Relaxed crystal structures

BaSnRuO5 (Pmma), relaxed in r2SCAN:
{"group": "Pmma", "cell": {"a": 4.12, "b": 3.888, "c": 13.003}, "sites": [["Ba", "2e", 0.25, 0, 0.2392], ["Sn", "2f", 0.25, 0.5, 0.5926], ["Ru", "2f", 0.25, 0.5, 0.9131], ["O", "2e", 0.25, 0, 0.6159], ["O", "2e", 0.25, 0, 0.9091], ["O", "2f", 0.25, 0.5, 0.0681], ["O", "2f", 0.25, 0.5, 0.4299], ["O", "2f", 0.25, 0.5, 0.7549]]}

BaSnRuO5 (R-3m), relaxed in r2SCAN:
{"group": "R-3m", "cell": {"a": 5.818, "c": 83.634}, "sites": [["Ba", "6c", 0, 0, 0.2661], ["Ba", "6c", 0, 0, 0.0955], ["Ba", "6c", 0, 0, 0.457], ["Ba", "6c", 0, 0, 0.1809], ["Sn", "6c", 0, 0, 0.0536], ["Sn", "6c", 0, 0, 0.414], ["Sn", "6c", 0, 0, 0.2236], ["Sn", "6c", 0, 0, 0.1384], ["Ru", "3a", 0, 0, 0], ["Ru", "3b", 0, 0, 0.5], ["Ru", "18h", 0.4918, 0.5082, 0.0261], ["O", "6c", 0, 0, 0.3184], ["O", "6c", 0, 0, 0.3739], ["O", "18h", 0.1653, 0.8347, 0.013], ["O", "18h", 0.8274, 0.1726, 0.0394], ["O", "18h", 0.1597, 0.8403, 0.0685], ["O", "18h", 0.4981, 0.5019, 0.0962], ["O", "18h", 0.8316, 0.1684, 0.125], ["O", "18h", 0.1699, 0.8301, 0.1531]]}

BaSnRuO5 (Pbam), relaxed in r2SCAN:
{"group": "Pbam", "cell": {"a": 8.056, "b": 8.969, "c": 6.334}, "sites": [["Ba", "4g", 0.139, 0.1667, 0], ["Ru", "4f", 0, 0.5, 0.2483], ["Sn", "4h", 0.3858, 0.3533, 0.5], ["O", "4e", 0, 0, 0.2981], ["O", "4g", 0.1409, 0.4503, 0], ["O", "4h", 0.1484, 0.4284, 0.5], ["O", "8i", 0.4006, 0.2015, 0.2617]]}

BaSnRuO5 (Pbam), relaxed in HSE06:
{"group": "Pbam", "cell": {"a": 8.094, "b": 8.922, "c": 6.29}, "sites": [["Ba", "4g", 0.1413, 0.1662, 0], ["Ru", "4f", 0, 0.5, 0.2487], ["Sn", "4h", 0.3848, 0.354, 0.5], ["O", "4e", 0, 0, 0.2981], ["O", "4g", 0.1397, 0.4501, 0], ["O", "4h", 0.1495, 0.4293, 0.5], ["O", "8i", 0.4023, 0.2008, 0.2625]]}

BaSnRuO5 (R3m), relaxed in r2SCAN:
{"group": "R3m", "cell": {"a": 5.821, "c": 41.794}, "sites": [["Ba", "3a", 0, 0, 0.4143], ["Ba", "3a", 0, 0, 0.1382], ["Ba", "3a", 0, 0, 0.8601], ["Ba", "3a", 0, 0, 0.5835], ["Sn", "3a", 0, 0, 0.7741], ["Sn", "3a", 0, 0, 0.4988], ["Sn", "3a", 0, 0, 0.2238], ["Sn", "3a", 0, 0, 0.9444], ["Ru", "3a", 0, 0, 0.0543], ["Ru", "9b", 0.4925, 0.5075, -0.0004], ["O", "3a", 0, 0, 0.689], ["O", "3a", 0, 0, 0.3043], ["O", "9b", 0.1667, 0.8333, 0.0272], ["O", "9b", 0.8281, 0.1719, 0.9736], ["O", "9b", 0.8419, 0.1581, 0.0811], ["O", "9b", 0.4995, 0.5005, 0.1357], ["O", "9b", 0.1658, 0.8342, 0.1934], ["O", "9b", 0.827, 0.173, 0.2488]]}

BaSnRuO5 (P-6m2), relaxed in r2SCAN:
{"group": "P-6m2", "cell": {"a": 5.838, "c": 28.569}, "sites": [["Ba", "1e", "2/3", "1/3", 0], ["Ba", "2h", "1/3", "2/3", 0.248], ["Ba", "2g", 0, 0, 0.3295], ["Ba", "2i", "2/3", "1/3", 0.4202], ["Ba", "1d", "1/3", "2/3", 0.5], ["Ru", "2g", 0, 0, 0.0467], ["Ru", "6n", 0.5076, 0.4924, 0.1253], ["Sn", "2g", 0, 0, 0.2073], ["Sn", "2i", "2/3", "1/3", 0.2866], ["Sn", "2h", "1/3", "2/3", 0.3702], ["Sn", "2g", 0, 0, 0.4509], ["O", "3j", 0.1401, 0.8599, 0], ["O", "6n", 0.8307, 0.1693, 0.0851], ["O", "2h", "1/3", "2/3", 0.091], ["O", "6n", 0.1719, 0.8281, 0.163], ["O", "2i", "2/3", "1/3", 0.1671], ["O", "6n", 0.8384, 0.1616, 0.2481], ["O", "6n", 0.5003, 0.4997, 0.329], ["O", "6n", 0.1694, 0.8306, 0.413], ["O", "3k", 0.8451, 0.1549, 0.5]]}

BaSnRuO5 (R3m), relaxed in r2SCAN:
{"group": "R3m", "cell": {"a": 5.811, "c": 83.615}, "sites": [["Ba", "3a", 0, 0, 0.7327], ["Ba", "3a", 0, 0, 0.0949], ["Ba", "3a", 0, 0, 0.4565], ["Ba", "3a", 0, 0, 0.8184], ["Ba", "3a", 0, 0, 0.2654], ["Ba", "3a", 0, 0, 0.9039], ["Ba", "3a", 0, 0, 0.5425], ["Ba", "3a", 0, 0, 0.1804], ["Sn", "3a", 0, 0, 0.4131], ["Sn", "3a", 0, 0, 0.7753], ["Sn", "3a", 0, 0, 0.1373], ["Sn", "3a", 0, 0, 0.4992], ["Sn", "3a", 0, 0, 0.9461], ["Sn", "3a", 0, 0, 0.5856], ["Sn", "3a", 0, 0, 0.2232], ["Sn", "3a", 0, 0, 0.8611], ["Ru", "3a", 0, 0, 0.0002], ["Ru", "3a", 0, 0, 0.0531], ["Ru", "9b", 0.4889, 0.5111, 0.0264], ["Ru", "9b", 0.5092, 0.4908, 0.9739], ["O", "3a", 0, 0, 0.683], ["O", "3a", 0, 0, 0.3743], ["O", "3a", 0, 0, 0.3182], ["O", "3a", 0, 0, 0.626], ["O", "9b", 0.164, 0.836, 0.013], ["O", "9b", 0.8333, 0.1667, 0.0396], ["O", "9b", 0.1573, 0.8427, 0.0667], ["O", "9b", 0.4999, 0.5001, 0.094], ["O", "9b", 0.8337, 0.1663, 0.1227], ["O", "9b", 0.1674, 0.8326, 0.1513], ["O", "9b", 0.835, 0.165, 0.9871], ["O", "9b", 0.1727, 0.8273, 0.9607], ["O", "9b", 0.8391, 0.1609, 0.9317], ["O", "9b", 0.5009, 0.4991, 0.9039], ["O", "9b", 0.1676, 0.8324, 0.8752], ["O", "9b", 0.8341, 0.1659, 0.8466]]}

BaSnRuO5 (Pbam), relaxed in r2SCAN:
{"group": "Pbam", "cell": {"a": 8.186, "b": 9.264, "c": 6.238}, "sites": [["Ba", "4g", 0.1406, 0.1684, 0], ["Sn", "4f", 0, 0.5, 0.2562], ["Ru", "4h", 0.4118, 0.3514, 0.5], ["O", "4e", 0, 0, 0.3054], ["O", "4g", 0.1505, 0.4507, 0], ["O", "4h", 0.1589, 0.4381, 0.5], ["O", "8i", 0.4035, 0.2123, 0.2704]]}

BaTiSnO5 (Pbam), no spin, relaxed in r2SCAN:
{"group": "Pbam", "cell": {"a": 8.239, "b": 9.02, "c": 6.118}, "sites": [["Ba", "4g", 0.1454, 0.1683, 0], ["Ti", "4f", 0, 0.5, 0.244], ["Sn", "4h", 0.3852, 0.3548, 0.5], ["O", "4e", 0, 0, 0.292], ["O", "4g", 0.1396, 0.4527, 0], ["O", "4h", 0.1546, 0.429, 0.5], ["O", "8i", 0.4073, 0.1973, 0.266]]}

BaTiSnO5 (R3m), no spin, relaxed in r2SCAN:
{"group": "R3m", "cell": {"a": 5.824, "c": 83.236}, "sites": [["Ba", "3a", 0, 0, 0.7327], ["Ba", "3a", 0, 0, 0.0954], ["Ba", "3a", 0, 0, 0.4567], ["Ba", "3a", 0, 0, 0.8188], ["Ba", "3a", 0, 0, 0.2661], ["Ba", "3a", 0, 0, 0.9046], ["Ba", "3a", 0, 0, 0.5431], ["Ba", "3a", 0, 0, 0.1809], ["Sn", "3a", 0, 0, 0.413], ["Sn", "3a", 0, 0, 0.7754], ["Sn", "3a", 0, 0, 0.1376], ["Sn", "3a", 0, 0, 0.4996], ["Sn", "3a", 0, 0, 0.9469], ["Sn", "3a", 0, 0, 0.5863], ["Sn", "3a", 0, 0, 0.2237], ["Sn", "3a", 0, 0, 0.8616], ["Ti", "3a", 0, 0, 0.0007], ["Ti", "3a", 0, 0, 0.0545], ["Ti", "9b", 0.5011, 0.4989, 0.026], ["Ti", "9b", 0.5005, 0.4995, 0.9746], ["O", "3a", 0, 0, 0.6811], ["O", "3a", 0, 0, 0.3705], ["O", "3a", 0, 0, 0.3192], ["O", "3a", 0, 0, 0.6298], ["O", "9b", 0.1633, 0.8367, 0.0136], ["O", "9b", 0.8266, 0.1734, 0.0389], ["O", "9b", 0.1576, 0.8424, 0.0662], ["O", "9b", 0.5, 0.5, 0.094], ["O", "9b", 0.8339, 0.1661, 0.1228], ["O", "9b", 0.1677, 0.8323, 0.1515], ["O", "9b", 0.8356, 0.1644, 0.9867], ["O", "9b", 0.1745, 0.8255, 0.9613], ["O", "9b", 0.8389, 0.1611, 0.9324], ["O", "9b", 0.5011, 0.4989, 0.9045], ["O", "9b", 0.1677, 0.8323, 0.8756], ["O", "9b", 0.8343, 0.1657, 0.8469]]}

BaSnRuO5 (P-1), relaxed in r2SCAN:
{"group": "P-1", "cell": {"a": 5.652, "b": 5.805, "c": 15.713, "alpha": 81.36, "beta": 79.54, "gamma": 61.83}, "sites": [["Ba", "2i", 0.1697, 0.4644, 0.1854], ["Ba", "2i", 0.1864, 0.9561, 0.672], ["Sn", "2i", 0.1449, 0.8527, 0.9168], ["Sn", "2i", 0.4427, 0.1601, 0.9093], ["Ru", "2i", 0.1382, 0.3728, 0.4193], ["Ru", "2i", 0.4294, 0.6594, 0.4158], ["O", "2i", 0.0291, 0.2251, 0.9648], ["O", "2i", 0.0344, 0.7182, 0.4646], ["O", "2i", 0.175, 0.9863, 0.1517], ["O", "2i", 0.1883, 0.4767, 0.6414], ["O", "2i", 0.298, 0.0253, 0.381], ["O", "2i", 0.3183, 0.5313, 0.3254], ["O", "2i", 0.313, 0.5244, 0.8555], ["O", "2i", 0.3303, 0.0191, 0.8193], ["O", "2i", 0.4943, 0.3006, 0.4669], ["O", "2i", 0.5004, 0.7834, 0.9711]]}

BaSn2O5 (P-1), no spin, relaxed in r2SCAN:
{"group": "P-1", "cell": {"a": 5.869, "b": 6, "c": 8.04, "alpha": 78.57, "beta": 77.91, "gamma": 57.81}, "sites": [["Ba", "2i", 0.3214, 0.3145, 0.1399], ["Sn", "2i", 0.0113, 0.0625, 0.679], ["Sn", "2i", 0.4137, 0.362, 0.6626], ["O", "2i", 0.185, 0.686, 0.7949], ["O", "2i", 0.1927, 0.1976, 0.781], ["O", "2i", 0.2455, 0.9941, 0.4439], ["O", "2i", 0.2815, 0.5294, 0.4305], ["O", "2i", 0.334, 0.8162, 0.1466]]}
